Relaxed structures: Pnma IrGe(001) on P-3m1 La2O3(01-11)

4 cells of IrGe(001) on 3 of La2O3(01-11), with [010] along [1-213]; the film is strained by +3.8% and +0.0% in the plane and −1.9% along its normal. The learned potential PET-MAD placed the film on the substrate, for up to three pairs of terminations. DFT then relaxed up to 6 Å on each side of the interface, with the rest of the substrate held and the rest of the film rigid, and the same atoms of each slab alone.

The interface (32 Ge, 32 Ir, 42 La and 63 O atoms), relaxed in r2SCAN+rVV10:
169
Lattice="-1.9621 6.9629 0 -11.7723 0 0 0 0 46.08" pbc="T T F"
O -9.812 5.966 7.032
O -5.888 5.966 7.032
O -1.964 5.966 7.032
La -11.777 4.836 7.617
La -7.853 4.836 7.617
La -3.929 4.836 7.617
O -9.805 2.831 8.042
O -5.881 2.831 8.042
O -1.957 2.831 8.042
La -11.774 1.047 8.176
La -7.85 1.047 8.176
La -3.926 1.047 8.176
O -11.772 6.905 8.822
O -7.848 6.905 8.822
O -3.924 6.905 8.822
O -11.771 4.345 9.89
O -7.847 4.345 9.89
O -3.923 4.345 9.89
La -9.811 3.181 10.513
La -5.887 3.181 10.513
La -1.963 3.181 10.513
O -11.774 1.306 10.722
O -7.85 1.306 10.722
O -3.925 1.306 10.722
La -11.772 6.434 11.104
La -7.848 6.434 11.104
La -3.924 6.434 11.104
O -9.808 5.313 11.746
O -5.884 5.313 11.746
O -1.96 5.313 11.746
O -9.81 2.653 12.84
O -5.886 2.653 12.84
O -1.962 2.653 12.84
La -11.772 1.525 13.507
La -7.848 1.525 13.507
La -3.924 1.525 13.507
O -11.772 6.634 13.769
O -7.848 6.634 13.769
O -3.924 6.634 13.769
La -9.81 4.781 14.03
La -5.886 4.781 14.03
La -1.962 4.781 14.03
O -11.772 3.653 14.697
O -7.848 3.653 14.697
O -3.924 3.653 14.697
O -11.772 0.994 15.806
O -7.848 0.994 15.806
O -3.924 0.994 15.806
La -11.772 6.83 16.474
La -7.848 6.83 16.474
La -3.924 6.83 16.474
O -9.81 4.976 16.735
O -5.886 4.976 16.735
O -1.962 4.976 16.735
La -11.772 3.122 16.996
La -7.848 3.122 16.996
La -3.924 3.122 16.996
O -9.81 1.995 17.663
O -5.886 1.995 17.663
O -1.962 1.995 17.663
O -11.772 6.298 18.772
O -7.848 6.298 18.772
O -3.924 6.298 18.772
La -9.81 5.171 19.44
La -5.886 5.171 19.44
La -1.962 5.171 19.44
O -11.772 3.317 19.701
O -7.848 3.317 19.701
O -3.924 3.317 19.701
La -9.81 1.463 19.962
La -5.886 1.463 19.962
La -1.962 1.463 19.962
O -11.772 0.336 20.63
O -7.848 0.336 20.63
O -3.924 0.336 20.63
O -1.923 4.621 21.743
O -9.757 4.629 21.756
O -5.974 4.628 21.77
La -11.745 3.534 22.448
La -3.96 3.532 22.4
O -5.92 1.585 22.537
La -7.818 3.461 22.574
O -9.731 1.66 22.817
O -2.017 1.754 22.768
La -9.752 6.762 22.891
La -1.916 6.759 22.908
La -6.004 6.805 22.959
O -3.944 5.694 23.455
O -11.681 5.654 23.667
O -7.947 5.564 23.825
O -11.764 2.964 24.717
O -4.041 3.108 24.727
O -7.641 2.836 24.934
O -0.016 0.055 25.293
La -2.01 1.942 25.293
O -4.004 0.239 25.369
La -9.842 1.711 25.4
La -3.774 5.37 25.721
La -5.701 1.984 25.906
La -11.831 5.041 25.991
La -7.816 5.082 26.113
O -9.985 6.889 26.241
O -2.024 4.024 26.444
O -9.83 3.753 26.454
O -5.671 4.328 26.726
Ge -10.252 6.947 28.142
Ge -3.231 1.516 28.229
Ge -9.987 3.288 28.291
Ge -4.888 4.74 28.438
Ir -2.494 3.956 28.68
Ir -1.229 0.321 28.798
Ir -10.447 0.946 29.004
Ir -7.853 2.254 28.98
Ir -8.713 5.305 29.159
Ir -11.515 4.899 29.255
Ir -5.03 2.536 29.418
Ir -6.117 6.566 29.41
Ge -0.717 2.526 29.864
Ge -6.321 0.58 30.131
Ge -6.839 4.154 30.072
Ge -1.834 5.811 30.141
Ge -3.312 3.489 31.023
Ge -2.389 0.048 31.052
Ge -8.988 1.651 31.068
Ge -9.982 5.157 31.238
Ir -11.029 2.913 31.866
Ir -11.99 6.421 31.902
Ir -4.61 1.167 31.968
Ir -5.544 4.64 31.982
Ir -8.306 3.74 32.321
Ir -7.326 0.321 32.376
Ir -1.896 2.038 32.362
Ir -2.904 5.541 32.398
Ge -11.502 0.882 33.205
Ge -6.106 2.623 33.205
Ge -12.483 4.364 33.205
Ge -7.087 6.105 33.205
Ge -3.571 1.5 34.208
Ge -9.948 3.24 34.208
Ge -4.552 4.981 34.208
Ge -10.929 6.722 34.208
Ir -1.387 0.337 34.983
Ir -7.764 2.078 34.983
Ir -2.368 3.818 34.983
Ir -8.745 5.559 34.983
Ir -10.46 1.198 35.53
Ir -5.065 2.939 35.53
Ir -11.441 4.68 35.53
Ir -6.046 6.421 35.53
Ge -6.228 0.658 36.264
Ge -0.832 2.399 36.264
Ge -7.209 4.14 36.264
Ge -1.813 5.88 36.264
Ge -2.442 0.006 37.291
Ge -8.819 1.747 37.291
Ge -3.423 3.488 37.291
Ge -9.8 5.229 37.291
Ir -4.549 1.212 38.047
Ir -10.925 2.952 38.047
Ir -5.53 4.693 38.047
Ir -11.906 6.434 38.047
Ir -7.248 0.329 38.483
Ir -1.852 2.069 38.483
Ir -8.229 3.81 38.483
Ir -2.833 5.551 38.483
Ge -11.539 0.867 39.132
Ge -6.143 2.608 39.132
Ge -12.52 4.349 39.132
Ge -7.125 6.09 39.132

The strained slab of Pnma IrGe(001) alone (32 Ge and 32 Ir atoms), relaxed in r2SCAN+rVV10:
64
Lattice="-1.9621 6.9629 0 -11.7723 0 0 0 0 24" pbc="T T F"
Ge -9.557 3.514 6.506
Ge -3.124 1.806 6.715
Ge -4.76 5.03 6.762
Ge -11.025 6.771 6.772
Ir -7.786 1.983 7.231
Ir -1.471 0.152 7.309
Ir -8.78 5.755 7.282
Ir -2.563 4.095 7.437
Ir -10.585 1.524 7.572
Ir -6.216 6.731 7.605
Ir -5.133 2.821 7.696
Ir -11.418 4.502 7.73
Ge -13.229 6.125 8.252
Ge -0.94 2.44 8.409
Ge -7.23 4.182 8.365
Ge -6.266 0.751 8.609
Ge -8.889 1.794 9.445
Ge -2.535 0.004 9.49
Ge -9.809 5.26 9.502
Ge -3.527 3.495 9.571
Ir -5.643 4.723 10.217
Ir -4.596 1.251 10.302
Ir -11.011 2.977 10.272
Ir -11.993 6.45 10.291
Ir -1.894 2.069 10.723
Ir -8.281 3.809 10.726
Ir -2.917 5.58 10.745
Ir -7.333 0.387 10.794
Ge -11.506 0.944 11.563
Ge -6.11 2.685 11.563
Ge -12.487 4.425 11.563
Ge -7.091 6.166 11.563
Ge -3.575 1.561 12.566
Ge -9.951 3.302 12.566
Ge -4.556 5.043 12.566
Ge -10.932 6.784 12.566
Ir -1.391 0.398 13.34
Ir -7.767 2.139 13.34
Ir -2.372 3.88 13.34
Ir -8.748 5.621 13.34
Ir -10.464 1.26 13.887
Ir -5.069 3.001 13.887
Ir -11.445 4.741 13.887
Ir -6.05 6.482 13.887
Ge -6.231 0.72 14.622
Ge -0.836 2.461 14.622
Ge -7.212 4.201 14.622
Ge -1.817 5.942 14.622
Ge -2.446 0.068 15.649
Ge -8.823 1.809 15.649
Ge -3.427 3.549 15.649
Ge -9.804 5.29 15.649
Ir -4.552 1.273 16.405
Ir -10.929 3.014 16.405
Ir -5.533 4.755 16.405
Ir -11.91 6.495 16.405
Ir -7.251 0.39 16.841
Ir -1.856 2.131 16.841
Ir -8.232 3.872 16.841
Ir -2.837 5.612 16.841
Ge -11.543 0.929 17.49
Ge -6.147 2.67 17.49
Ge -12.524 4.41 17.49
Ge -7.128 6.151 17.49
